Relaxed surfaces of BaGe3 (I4/mmm)

Miller indices refer to the conventional cell with roughly a = 7.9 Å, c = 12.9 Å. A slab's termination, or an adsorbate's site, needn't be the most stable one. Unless it was free, the lattice is the bulk crystal's, which may come from another functional.

A (001) slab (8 Ba and 24 Ge atoms), relaxed in r2SCAN+rVV10 with the first 12 atoms held:
32
Lattice="7.7652 0 0 0 7.7652 0 0 0 27.6729" pbc="T T F"
Ge 1.405 1.405 12.366
Ge 6.36 1.405 12.366
Ge 1.405 6.36 12.366
Ge 6.36 6.36 12.366
Ba 3.883 3.883 13.358
Ba 3.883 0 14.314
Ba 0 3.883 14.314
Ba 0 0 15.27
Ge 2.478 2.478 16.262
Ge 5.287 2.478 16.262
Ge 2.478 5.287 16.262
Ge 5.287 5.287 16.262
Ba 3.883 0 8.066
Ba 0 3.883 8.066
Ba 3.883 3.883 9.237
Ge 1.349 1.349 9.775
Ge 6.416 1.349 9.775
Ge 1.349 6.416 9.775
Ge 6.416 6.416 9.775
Ge 3.883 1.23 11.183
Ge 1.23 3.883 11.183
Ge 6.535 3.883 11.183
Ge 3.883 6.535 11.183
Ge 2.659 0 17.589
Ge 5.107 0 17.589
Ge 0 2.659 17.589
Ge 0 5.107 17.589
Ge 2.44 2.44 18.798
Ge 5.325 2.44 18.798
Ge 2.44 5.325 18.798
Ge 5.325 5.325 18.798
Ba 0 0 19.68

A (100) slab (12 Ba and 36 Ge atoms), relaxed in r2SCAN+rVV10:
48
Lattice="7.7652 0 0 0 12.8287 0 0 0 26.3748" pbc="T T F"
Ge 3.883 6.414 7.649
Ge 1.328 5.153 8.154
Ge 6.437 5.153 8.154
Ge 1.328 7.675 8.154
Ge 6.437 7.675 8.154
Ba 3.883 3.213 8.996
Ba 3.883 9.616 8.996
Ge 2.591 0 9.251
Ge 5.174 0 9.251
Ba 0 2.301 9.285
Ba 0 10.528 9.285
Ge 3.883 6.414 10.199
Ge 1.545 5.1 10.777
Ge 6.22 5.1 10.777
Ge 1.545 7.729 10.777
Ge 6.22 7.729 10.777
Ge 2.448 1.243 11.533
Ge 5.318 1.243 11.533
Ge 2.448 11.585 11.533
Ge 5.318 11.585 11.533
Ge 0 0 11.941
Ba 0 3.204 13.187
Ba 3.883 4.05 13.187
Ge 1.25 6.414 13.187
Ge 6.515 6.414 13.187
Ba 3.883 8.779 13.187
Ba 0 9.625 13.187
Ge 0 0 14.434
Ge 2.448 1.243 14.842
Ge 5.318 1.243 14.842
Ge 2.448 11.585 14.842
Ge 5.318 11.585 14.842
Ge 1.545 5.1 15.598
Ge 6.22 5.1 15.598
Ge 1.545 7.729 15.598
Ge 6.22 7.729 15.598
Ge 3.883 6.414 16.176
Ge 2.591 0 17.124
Ge 5.174 0 17.124
Ba 0 2.301 17.089
Ba 0 10.528 17.089
Ba 3.883 3.213 17.379
Ba 3.883 9.616 17.379
Ge 1.328 5.153 18.221
Ge 6.437 5.153 18.221
Ge 1.328 7.675 18.221
Ge 6.437 7.675 18.221
Ge 3.883 6.414 18.726

A (100) slab (20 Ba and 60 Ge atoms), relaxed in r2SCAN+rVV10:
80
Lattice="7.7652 0 0 0 12.8287 0 0 0 34.14" pbc="T T F"
Ge 3.883 6.414 7.598
Ge 1.308 5.159 8.028
Ge 6.457 5.159 8.028
Ge 1.308 7.67 8.028
Ge 6.457 7.67 8.028
Ba 3.883 3.232 9.01
Ba 3.883 9.597 9.01
Ge 2.613 0 9.296
Ge 5.152 0 9.296
Ba 0 2.321 9.277
Ba 0 10.508 9.277
Ge 3.883 6.414 10.161
Ge 1.457 5.136 10.713
Ge 6.308 5.136 10.713
Ge 1.457 7.693 10.713
Ge 6.308 7.693 10.713
Ge 2.465 1.268 11.601
Ge 5.3 1.268 11.601
Ge 2.465 11.561 11.601
Ge 5.3 11.561 11.601
Ge 0 0 11.911
Ba 3.883 4.147 13.07
Ba 3.883 8.682 13.07
Ba 0 3.21 13.165
Ge 1.246 6.414 13.192
Ge 6.519 6.414 13.192
Ba 0 9.619 13.165
Ge 0 0 14.392
Ge 2.445 1.248 14.646
Ge 5.32 1.248 14.646
Ge 2.445 11.58 14.646
Ge 5.32 11.58 14.646
Ge 1.422 5.167 15.616
Ge 6.343 5.167 15.616
Ge 1.422 7.662 15.616
Ge 6.343 7.662 15.616
Ge 3.883 6.414 15.821
Ge 2.648 0 17.07
Ge 5.117 0 17.07
Ba 0 2.293 17.07
Ba 3.883 3.23 17.07
Ba 3.883 9.599 17.07
Ba 0 10.536 17.07
Ge 3.883 6.414 18.319
Ge 1.422 5.167 18.524
Ge 6.343 5.167 18.524
Ge 1.422 7.662 18.524
Ge 6.343 7.662 18.524
Ge 2.445 1.248 19.494
Ge 5.32 1.248 19.494
Ge 2.445 11.58 19.494
Ge 5.32 11.58 19.494
Ge 0 0 19.748
Ge 1.246 6.414 20.948
Ge 6.519 6.414 20.948
Ba 0 3.21 20.975
Ba 0 9.619 20.975
Ba 3.883 4.147 21.07
Ba 3.883 8.682 21.07
Ge 0 0 22.229
Ge 2.465 1.268 22.539
Ge 5.3 1.268 22.539
Ge 2.465 11.561 22.539
Ge 5.3 11.561 22.539
Ge 1.457 5.136 23.426
Ge 6.308 5.136 23.426
Ge 1.457 7.693 23.426
Ge 6.308 7.693 23.426
Ge 3.883 6.414 23.979
Ge 2.613 0 24.844
Ge 5.152 0 24.844
Ba 0 2.321 24.863
Ba 0 10.508 24.863
Ba 3.883 3.232 25.13
Ba 3.883 9.597 25.13
Ge 1.308 5.159 26.112
Ge 6.457 5.159 26.112
Ge 1.308 7.67 26.112
Ge 6.457 7.67 26.112
Ge 3.883 6.414 26.542

A (112) slab (12 Ba and 36 Ge atoms), relaxed in r2SCAN+rVV10 with the first 16 atoms held:
48
Lattice="8.4435 0 0 0 10.9817 0 0 0 27.7114" pbc="T T F"
Ba 1.71 0 12.114
Ge 7.227 1.871 12.071
Ge 7.227 9.111 12.071
Ge 5.208 0 12.493
Ge 8.108 5.491 12.978
Ge 6.089 3.62 13.4
Ba 3.163 5.491 13.357
Ge 6.089 7.362 13.4
Ge 3.916 1.987 14.002
Ge 3.916 8.995 14.002
Ge 7.121 0 14.131
Ba 0.651 2.745 14.821
Ba 0.651 8.236 14.821
Ge 2.624 0 15.512
Ge 5.829 1.987 15.64
Ge 5.829 8.995 15.64
Ge 2.56 3.791 7.969
Ge 0.707 5.491 8.026
Ba 5.593 5.491 7.999
Ge 2.56 7.19 7.969
Ge 2.48 0 8.794
Ba 7.108 0 9.139
Ge 1.264 2.075 9.166
Ge 1.264 8.907 9.166
Ge 7.479 3.358 9.837
Ge 7.479 7.624 9.837
Ge 2.465 5.491 9.944
Ba 4.249 2.671 10.671
Ba 4.249 8.311 10.671
Ge 0.931 3.517 11.443
Ge 6.168 5.491 11.409
Ge 0.931 7.465 11.443
Ge 3.649 3.516 16.204
Ba 6.447 5.491 16.195
Ge 3.649 7.466 16.204
Ge 4.707 0 17.058
Ge 1.276 5.491 17.16
Ba 8.087 0 17.376
Ge 2.412 1.867 17.66
Ge 2.412 9.114 17.66
Ge 0.116 3.306 18.14
Ge 3.689 5.491 18.135
Ge 0.116 7.675 18.14
Ba 5.266 2.779 19.039
Ba 5.266 8.202 19.039
Ge 2.101 3.899 19.626
Ge 2.101 7.083 19.626
Ge 8.31 5.491 19.674

A (211) slab (16 Ba and 48 Ge atoms), relaxed in r2SCAN+rVV10 with the first 25 atoms held:
64
Lattice="8.4435 0 0 -2.2686 13.6654 0 0 0 29.6879" pbc="T T F"
Ge 0.346 8.298 12.134
Ge 5.829 5.368 12.506
Ge 2.259 9.797 12.792
Ba 1.71 1.341 12.908
Ge 5.208 1.688 13.061
Ba 5.524 8.743 13.158
Ge 2.519 7.09 13.388
Ge -1.052 11.612 13.462
Ge 7.121 3.188 13.719
Ge 2.624 4.452 14.273
Ge 0.086 9.693 14.53
Ge 7.227 0.55 14.604
Ba 1.953 12.562 14.834
Ge 4.537 5.952 14.931
Ba -0.408 6.299 15.084
Ge 5.218 11.508 15.2
Ge 3.916 2.272 15.486
Ge -1.312 13.007 15.858
Ge 5.829 3.771 16.144
Ba 3.012 8.98 16.26
Ge 6.51 9.327 16.413
Ba 0.651 2.717 16.51
Ge 6.089 1.064 16.74
Ge 2.519 5.586 16.814
Ge -0.02 10.827 17.071
Ge 0.319 12.267 7.686
Ba 5.366 11.145 7.99
Ge -0.042 9.905 8.636
Ge 7.451 0.562 8.843
Ge 2.055 11.338 9.33
Ba 4.201 1.238 9.481
Ge 0.921 1.994 9.567
Ge 1.417 8.019 9.645
Ba 6.541 7.443 9.681
Ge -1.052 13.101 9.71
Ge 6.033 4.141 10.1
Ge 3.486 9.226 10.281
Ge 7.182 2.099 10.946
Ge -1.086 10.652 10.988
Ba 0.753 4.912 11.307
Ge 3.741 6.493 11.31
Ge 3.958 3.88 11.601
Ge 0.995 11.947 11.613
Ba 4.402 12.363 11.77
Ge 3.774 12.164 17.65
Ge 0.028 8.218 17.942
Ge 3.485 3.689 18.149
Ba 5.493 6.45 18.105
Ge 5.656 13.663 18.394
Ba 2.943 0.347 18.605
Ge 0.207 5.465 18.714
Ge 2.256 7.207 18.877
Ge 5.185 9.816 18.953
Ba 6.544 2.82 19.819
Ge 1.492 3.384 19.883
Ge -1.158 8.661 20.045
Ba 1.768 10.343 19.992
Ge -1.495 11.297 20.024
Ge 3.757 13.092 20.083
Ge 3.659 4.442 20.601
Ge 1.502 5.968 20.966
Ge 7.412 6.201 20.973
Ge 4.748 11.086 21.224
Ba 4.51 7.627 21.64

A (114) slab (16 Ba and 48 Ge atoms), relaxed in r2SCAN+rVV10:
64
Lattice="10.9817 0 0 5.4908 12.7177 0 0 0 27.048" pbc="T T F"
Ge 5.491 10.227 8.645
Ge 10.982 10.229 8.648
Ba 10.982 7.074 8.787
Ge 7.64 11.461 8.801
Ge 14.324 11.461 8.801
Ge 3.393 0.752 8.991
Ge 7.589 0.752 8.991
Ba 2.873 4.009 9.461
Ba 8.108 4.009 9.461
Ge 3.288 7.267 9.612
Ge 7.694 7.267 9.612
Ge 8.826 9.548 9.774
Ge 13.137 9.548 9.774
Ge 10.982 12.349 9.87
Ba 10.982 1.025 10.122
Ge 5.491 5.982 10.421
Ge 10.982 4.477 11.16
Ge 5.491 10.308 11.158
Ge 9.152 6.371 11.602
Ge 12.812 6.371 11.602
Ba 5.491 2.221 11.783
Ge 7.422 8.699 11.779
Ge 14.542 8.699 11.779
Ba 8.301 11.972 12.259
Ba 13.662 11.972 12.259
Ge 2.014 2.505 12.506
Ge 8.968 2.505 12.506
Ba 10.982 9.107 12.503
Ge 3.582 4.861 12.554
Ge 7.4 4.861 12.554
Ge 5.491 6.746 12.791
Ge 10.982 1.039 13.502
Ge 10.982 5.431 13.546
Ge 10.982 12.442 14.257
Ge 3.582 1.609 14.494
Ge 7.4 1.609 14.494
Ge 2.014 3.965 14.542
Ge 8.968 3.965 14.542
Ba 5.491 10.081 14.545
Ba 8.172 7.217 14.789
Ba 13.792 7.217 14.789
Ba 5.491 4.249 15.265
Ge 9.051 10.489 15.269
Ge 12.913 10.489 15.269
Ge 1.83 0.099 15.446
Ge 9.152 0.099 15.446
Ge 10.982 1.993 15.888
Ge 10.982 8.88 15.89
Ge 5.491 0.488 16.627
Ba 10.982 5.446 16.926
Ge 5.491 6.839 17.178
Ge 7.646 9.64 17.274
Ge 14.317 9.64 17.274
Ge 8.778 11.921 17.436
Ge 13.185 11.921 17.436
Ba 2.873 2.461 17.587
Ba 8.108 2.461 17.587
Ge 3.393 5.719 18.057
Ge 7.589 5.719 18.057
Ge 8.833 7.727 18.247
Ge 13.131 7.727 18.247
Ba 5.491 12.114 18.261
Ge 5.491 8.959 18.4
Ge 10.982 8.961 18.403

A (314) slab (24 Ba and 72 Ge atoms), relaxed in r2SCAN+rVV10 with the first 38 atoms held:
96
Lattice="8.4435 0 0 -1.3021 23.4944 0 0 0 27.6183" pbc="T T F"
Ge 3.906 22.84 11.633
Ge 7.487 7.281 11.799
Ge 1.217 9.022 11.816
Ge 7.227 1.244 11.903
Ge 0.957 2.985 11.919
Ge 3.235 10.921 12.086
Ge 2.614 20.447 12.338
Ba 6.733 10.786 12.441
Ge 6.195 4.888 12.505
Ge 2.354 14.627 12.524
Ba 4.222 7.7 12.834
Ba -0.651 19.447 12.834
Ge 1.217 12.52 13.145
Ba 5.281 16.36 13.228
Ge 5.819 22.258 13.164
Ge 0.957 6.699 13.33
Ge 0.335 16.226 13.583
Ge 3.916 0.667 13.749
Ge 6.089 2.408 13.766
Ge 2.354 18.124 13.852
Ge 4.527 19.865 13.869
Ge 8.108 4.306 14.036
Ge 7.487 13.833 14.288
Ba 3.163 4.172 14.39
Ge 7.227 8.012 14.473
Ge 1.322 21.768 14.455
Ba 0.651 1.085 14.784
Ba 4.222 12.833 14.784
Ge 6.089 5.905 15.095
Ge 2.248 15.644 15.113
Ba 1.71 9.746 15.178
Ge 5.829 0.085 15.28
Ge 5.208 9.612 15.532
Ge -0.957 17.547 15.699
Ge 1.217 19.288 15.716
Ge 7.227 11.51 15.802
Ge 0.957 13.251 15.819
Ge 3.235 21.187 15.985
Ge 0.189 21.929 7.652
Ge 6.363 20.892 7.981
Ge 2.525 0.531 8.293
Ge 3.003 11.171 8.428
Ba 7.234 0.616 8.501
Ge 2.545 4.526 8.599
Ba -0.252 9.381 8.802
Ba 3.1 20.814 8.813
Ge 4.752 17.607 9.065
Ge 1.333 2.497 9.281
Ge 0.517 5.927 9.344
Ge 5.263 11.966 9.272
Ge 4.791 15.072 9.331
Ba 5.453 6.136 9.366
Ge -0.339 19.868 9.442
Ge 2.669 13.723 9.784
Ge 2.395 7.831 9.988
Ge 4.499 9.62 9.99
Ge 6.997 17.608 10.046
Ge 7.573 3.585 10.258
Ge 1.344 11.51 10.593
Ba 1.878 17.322 10.579
Ge 6.006 21.223 10.559
Ba -0.656 14.221 10.666
Ba 4.265 2.514 10.848
Ge 2.402 5.447 11.026
Ge 4.872 19.074 11.218
Ge 4.57 13.491 11.448
Ba 0.41 22.893 11.357
Ge 3.874 7.041 16.17
Ba 6.731 21.133 16.261
Ge 3.572 1.458 16.4
Ge 6.042 15.085 16.593
Ba 4.178 18.018 16.77
Ba 6.566 3.21 17.04
Ba 0.656 6.311 16.953
Ge 7.099 9.022 17.026
Ge 1.136 22.803 17.059
Ge 0.87 16.947 17.36
Ge 1.446 2.924 17.572
Ge 3.944 10.912 17.628
Ge 6.048 12.701 17.63
Ge 5.774 6.809 17.834
Ge 0.339 0.665 18.176
Ge 3.652 5.461 18.287
Ge 3.18 8.566 18.346
Ba 2.991 14.396 18.252
Ge -0.517 14.605 18.275
Ge 7.111 18.035 18.338
Ge 3.692 2.925 18.553
Ba 0.252 11.151 18.816
Ba 4.041 23.213 18.805
Ge 5.898 16.006 19.019
Ba 1.209 19.916 19.117
Ge 5.44 9.361 19.19
Ge 5.919 20.001 19.326
Ge 0.778 23.135 19.637
Ge 6.953 22.097 19.966

A (116) slab (24 Ba and 72 Ge atoms), relaxed in r2SCAN+rVV10:
96
Lattice="10.9817 0 0 0 17.6773 0 0 0 28.6592" pbc="T T F"
Ba 0.165 6.695 8.353
Ba 8.277 3.738 8.468
Ge 5.514 9.982 8.509
Ge 0.047 9.899 8.644
Ge 7.664 11.165 8.949
Ge 3.375 11.179 8.956
Ge 7.775 6.875 9.11
Ge 3.392 6.832 9.215
Ge 2.109 13.131 9.468
Ge 8.917 13.12 9.466
Ge 5.574 5.46 9.615
Ge 2.226 9.109 9.627
Ge 8.853 9.119 9.637
Ge 0.029 11.843 10.158
Ge 0.021 3.747 10.306
Ba 8.267 16.38 10.322
Ba 5.417 1.827 10.446
Ba 2.674 16.389 10.353
Ba 5.509 13.18 10.642
Ge 9.136 1.908 11.043
Ge 1.923 2.038 11.021
Ge 1.875 5.8 11.022
Ge 9.183 5.777 11.04
Ge 5.516 9.614 11.008
Ge 3.506 7.987 11.523
Ge 7.512 7.98 11.488
Ge 3.496 4.089 11.69
Ge 7.477 4.082 11.658
Ge 10.939 17.618 11.776
Ge 5.501 5.699 12.125
Ba 0.025 8.379 12.347
Ge 5.492 16.176 12.271
Ba 0.006 14.121 12.44
Ba 2.697 11.212 12.473
Ba 8.299 11.226 12.456
Ge 10.978 4.504 12.752
Ge 7.359 0.643 12.935
Ge 3.615 0.634 12.966
Ge 3.578 14.522 13.114
Ge 7.489 14.525 13.136
Ge 8.926 2.814 13.447
Ge 2.074 2.811 13.475
Ge 9.122 16.665 13.534
Ge 1.881 16.641 13.567
Ge 0.016 0.942 14.059
Ge 5.483 12.468 14.093
Ba 5.479 8.918 14.229
Ba 8.269 6.046 14.313
Ba 2.712 6.053 14.346
Ba 5.502 3.181 14.43
Ge 10.965 11.157 14.601
Ge 5.499 17.308 14.567
Ge 1.86 13.111 15.125
Ge 9.101 13.136 15.092
Ge 2.055 9.285 15.212
Ge 8.908 9.288 15.184
Ge 3.493 15.251 15.523
Ge 7.403 15.255 15.545
Ge 3.623 11.456 15.724
Ge 7.366 11.466 15.694
Ge 0.003 7.595 15.908
Ba 2.683 0.873 16.203
Ba 8.284 0.887 16.186
Ba 10.976 15.656 16.22
Ba 10.956 3.72 16.312
Ge 5.49 13.6 16.388
Ge 5.481 6.401 16.535
Ge 0.043 12.158 16.883
Ge 3.505 8.017 17.001
Ge 7.485 8.01 16.969
Ge 7.476 4.112 17.137
Ge 3.47 4.119 17.172
Ge 1.798 6.322 17.62
Ge 9.107 6.299 17.638
Ge 9.059 10.061 17.638
Ge 1.846 10.191 17.616
Ge 5.466 2.485 17.651
Ba 5.472 16.596 18.017
Ba 5.564 10.272 18.213
Ba 2.715 13.396 18.338
Ba 8.308 13.387 18.306
Ge 10.961 8.352 18.353
Ge 10.953 0.256 18.501
Ge 2.128 2.98 19.022
Ge 8.755 2.99 19.032
Ge 5.408 6.639 19.044
Ge 8.873 16.646 19.191
Ge 2.065 16.657 19.193
Ge 7.589 5.267 19.444
Ge 3.206 5.224 19.55
Ge 3.318 0.934 19.71
Ge 7.607 0.92 19.703
Ge 10.935 2.2 20.015
Ge 5.468 2.117 20.15
Ba 2.705 8.361 20.191
Ba 10.816 5.404 20.306

A (101) slab (8 Ba and 24 Ge atoms), relaxed in r2SCAN+rVV10:
32
Lattice="7.7652 0 0 -3.8826 7.4979 0 0 0 29.0861" pbc="T T F"
Ge 0 6.816 8.535
Ba 0 1.976 9.269
Ge -1.641 5.06 9.348
Ge 1.642 5.06 9.349
Ba 3.883 2.75 9.559
Ge 3.883 6.162 10.094
Ge -1.443 7.312 10.695
Ge 1.444 7.312 10.695
Ge -1.434 3.677 11.768
Ge 1.434 3.679 11.766
Ge 3.884 4.836 12.229
Ba 0 0.721 12.947
Ge -1.376 5.839 13.024
Ge 1.376 5.839 13.025
Ba 3.882 1.58 13.439
Ge -1.254 3.477 14.543
Ge 1.254 3.477 14.543
Ba 3.883 5.374 15.647
Ge 1.376 1.114 16.062
Ge 6.389 1.115 16.061
Ba 0 6.232 16.139
Ge 3.881 2.118 16.858
Ge -1.434 3.275 17.32
Ge 1.434 3.277 17.318
Ge -2.44 7.139 18.391
Ge 2.439 7.14 18.391
Ge 3.882 0.792 18.992
Ba 3.882 4.204 19.527
Ge 1.641 1.894 19.738
Ge 6.123 1.894 19.738
Ba 0 4.978 19.817
Ge 0 0.138 20.552

A (211) slab (16 Ba and 48 Ge atoms), relaxed in r2SCAN+rVV10 with the first 22 atoms held:
64
Lattice="8.4435 0 0 -2.2686 13.6654 0 0 0 28.8367" pbc="T T F"
Ge 6.089 1.064 12.134
Ge 2.519 5.586 12.208
Ge -0.02 10.827 12.465
Ge 3.927 12.091 13.02
Ge 3.656 3.667 13.276
Ge 0.086 8.189 13.35
Ba 5.524 6.536 13.58
Ge 5.84 13.591 13.678
Ba 3.163 0.273 13.83
Ge 0.346 5.482 13.946
Ge 5.218 9.911 14.233
Ge 2.259 6.981 14.604
Ge -1.312 11.411 14.891
Ba 6.583 2.954 15.007
Ge 1.638 3.301 15.159
Ba 1.953 10.356 15.256
Ge -1.052 8.703 15.486
Ge 3.821 13.226 15.56
Ge 3.551 4.801 15.817
Ge -0.946 6.065 16.372
Ge 4.958 11.306 16.628
Ge 3.656 2.163 16.703
Ge 4.96 4.284 8.066
Ba 1.727 1.605 8.334
Ba 5.388 8.997 8.348
Ge 2.896 6.809 8.435
Ge 5.103 1.737 8.554
Ge 1.827 8.955 8.586
Ge -0.988 11.817 8.692
Ge 7.098 3.263 9.181
Ge 2.662 4.566 9.647
Ge -0.065 9.847 9.912
Ge 7.2 0.664 9.953
Ba 2.107 12.465 10.019
Ge 5.343 11.737 10.185
Ge 4.664 5.926 10.341
Ba -0.206 6.346 10.27
Ge 3.983 2.166 10.981
Ge -1.167 12.989 11.086
Ge 5.885 3.75 11.578
Ba 3.046 8.983 11.744
Ge 6.597 9.219 11.743
Ba 0.667 2.719 11.932
Ba 0.635 0.508 16.905
Ge 0.88 7.673 17.094
Ba 4.431 7.909 17.093
Ge 1.592 13.142 17.258
Ge 0.2 3.904 17.75
Ge 5.763 1.061 17.856
Ge 2.813 10.967 18.495
Ba -0.76 10.547 18.567
Ge 2.134 5.156 18.651
Ba 5.37 4.428 18.818
Ge 2.546 2.563 18.884
Ge -0.902 7.045 18.925
Ge 4.815 12.327 19.19
Ge 0.379 13.63 19.655
Ge 0.022 5.075 20.144
Ge 4.643 1.49 20.283
Ge 5.65 7.937 20.251
Ge 4.581 10.084 20.402
Ba 8.019 1.622 20.502
Ba 2.089 7.896 20.488
Ge 2.517 12.609 20.77

A (213) slab (16 Ba and 48 Ge atoms), relaxed in r2SCAN+rVV10 with the first 30 atoms held:
64
Lattice="8.4435 0 0 3.5707 16.9924 0 0 0 26.4501" pbc="T T F"
Ba 4.222 13.307 11.203
Ge 10.692 16.138 11.208
Ge 6.089 2.834 11.388
Ge 8.108 4.751 11.438
Ge 7.227 8.483 11.448
Ge 3.916 1.103 11.571
Ba 3.163 4.658 11.806
Ba 10.154 10.286 11.949
Ge 9.4 13.842 12.183
Ge 6.089 6.461 12.307
Ge 5.208 10.193 12.316
Ge 7.227 12.11 12.366
Ge 6.195 15.799 12.546
Ba 0.651 1.637 12.551
Ge 5.829 0.701 13.159
Ge 3.916 7.897 13.292
Ba 9.095 6.96 13.899
Ge 7.121 9.791 13.904
Ge 3.656 2.136 14.144
Ge 6.089 13.48 14.084
Ge 8.108 15.397 14.134
Ge 3.916 11.749 14.267
Ba 11.606 15.304 14.502
Ba 6.583 3.939 14.644
Ge 5.829 7.495 14.879
Ge 2.519 0.115 15.002
Ge 1.638 3.846 15.012
Ge 3.656 5.764 15.062
Ge 2.624 9.452 15.242
Ba 9.095 12.283 15.247
Ge 7.561 3.771 8.016
Ge 1.443 4.78 8.013
Ba 4.453 2.754 8.361
Ge 9.811 8.841 8.434
Ge 2.387 10.98 8.774
Ge 10.913 15.02 8.832
Ge 7.562 7.743 8.992
Ba 7.159 11.022 9.066
Ge 8.993 16.598 9.288
Ba 5.413 16.588 9.366
Ge 9.693 13.047 9.622
Ge 7.276 1.504 9.669
Ge 1.034 3.017 9.723
Ba 4.322 7.965 9.718
Ge 6.172 5.08 9.872
Ge 9.564 6.58 9.909
Ge 7.478 14.104 10.521
Ge 5.839 11.486 15.929
Ge 8.625 2.018 16.541
Ge 3.574 3.518 16.578
Ba 5.424 0.633 16.732
Ge 8.712 5.581 16.728
Ge 2.47 7.094 16.781
Ge 3.623 12.544 16.828
Ba 7.903 9.002 17.084
Ge 4.323 8.993 17.162
Ba 6.157 14.568 17.384
Ge 2.183 0.855 17.458
Ge 2.403 10.57 17.618
Ge 10.929 14.61 17.676
Ge 11.949 16.75 18.016
Ba 5.293 5.843 18.089
Ge 8.303 3.818 18.437
Ge 2.185 4.827 18.434

A (215) slab (24 Ba and 72 Ge atoms), relaxed in r2SCAN+rVV10 with the first 44 atoms held:
96
Lattice="13.8525 0 0 -2.9702 13.5303 0 0 0 30.0307" pbc="T T F"
Ge 0.048 7.455 12.249
Ge 3.611 11.984 12.294
Ba 9.103 10.505 12.436
Ge -1.371 9.825 12.598
Ge 6.325 12.549 12.559
Ba 5.395 9.03 12.699
Ba 4.104 3.384 13.205
Ge 10.87 2.589 13.306
Ge 0.204 13.396 13.344
Ba 0.397 1.909 13.468
Ge 5.888 0.431 13.609
Ge 9.451 4.96 13.655
Ge 8.315 7.488 13.915
Ge 2.158 10.212 13.876
Ge 8.508 1.264 14.053
Ge -2.158 12.071 14.091
Ge 7.371 3.793 14.312
Ge 10.934 8.322 14.358
Ba 2.573 6.843 14.499
Ge -0.204 8.887 14.623
Ge 5.953 6.163 14.661
Ba -1.134 5.369 14.762
Ba 8.457 13.253 15.268
Ge 7.528 9.734 15.408
Ge 1.371 12.458 15.37
Ba 4.75 11.778 15.531
Ge 2.922 1.298 15.718
Ge 10.241 10.299 15.673
Ge 9.481 6.55 15.94
Ge 1.786 3.827 15.978
Ge -0.992 11.133 16.116
Ge 5.165 8.409 16.154
Ge 0.842 0.131 16.376
Ge 4.405 4.66 16.422
Ba 9.896 3.182 16.563
Ge 13.276 2.502 16.725
Ge 7.119 5.226 16.687
Ba 6.189 1.707 16.826
Ba 1.928 9.591 17.332
Ge 8.694 8.796 17.433
Ge 0.998 6.072 17.471
Ba -1.78 8.116 17.595
Ge 3.712 6.638 17.736
Ge 7.275 11.167 17.782
Ge 4.95 7.095 8.996
Ge 10.273 10.214 9.107
Ge 2.475 7.41 9.231
Ge 8.806 8.307 9.162
Ba 3.619 10.517 9.156
Ge 11.117 1.069 9.318
Ba -0.413 8.987 9.397
Ge 6.532 8.948 9.52
Ge 8.77 12.161 9.477
Ge 13.246 2.071 10.204
Ge 1.859 2.363 10.21
Ge 6.608 11.331 10.203
Ge -0.231 5.754 10.343
Ba 4.855 0.726 10.467
Ge 5.05 13.324 10.52
Ba -1.923 12.651 10.722
Ba 7.078 5.647 11.224
Ge 3.635 6.272 11.183
Ge 1.689 4.573 11.344
Ba 10.743 6.945 11.338
Ge 9.728 3.656 11.369
Ge 12.256 3.937 11.423
Ge 2.215 8.504 11.579
Ge 11.79 0.255 11.657
Ge 0.975 11.232 11.797
Ge 7.3 2.283 12.12
Ge 2.994 2.808 17.911
Ge 6.348 7.389 18.234
Ge 12.356 4.836 18.374
Ge 5.108 10.118 18.452
Ge 11.89 1.154 18.608
Ge 8.604 0.518 18.687
Ge 0.565 1.435 18.662
Ba 10.433 11.677 18.693
Ge 3.688 12.349 18.848
Ba 0.245 12.974 18.806
Ba 9.246 5.97 19.309
Ge 2.274 5.297 19.51
Ba 5.439 4.365 19.564
Ge 7.554 12.867 19.688
Ge 8.434 2.728 19.821
Ge 10.9 3.02 19.826
Ge 0.715 7.291 19.828
Ge 0.791 9.673 20.511
Ge 12.406 6.46 20.554
Ba 7.736 9.634 20.633
Ge -0.824 4.022 20.712
Ge 4.848 11.211 20.799
Ba 3.704 8.104 20.875
Ge 10.902 8.407 20.924
Ge -1.483 10.314 20.869
Ge 2.373 11.527 21.035
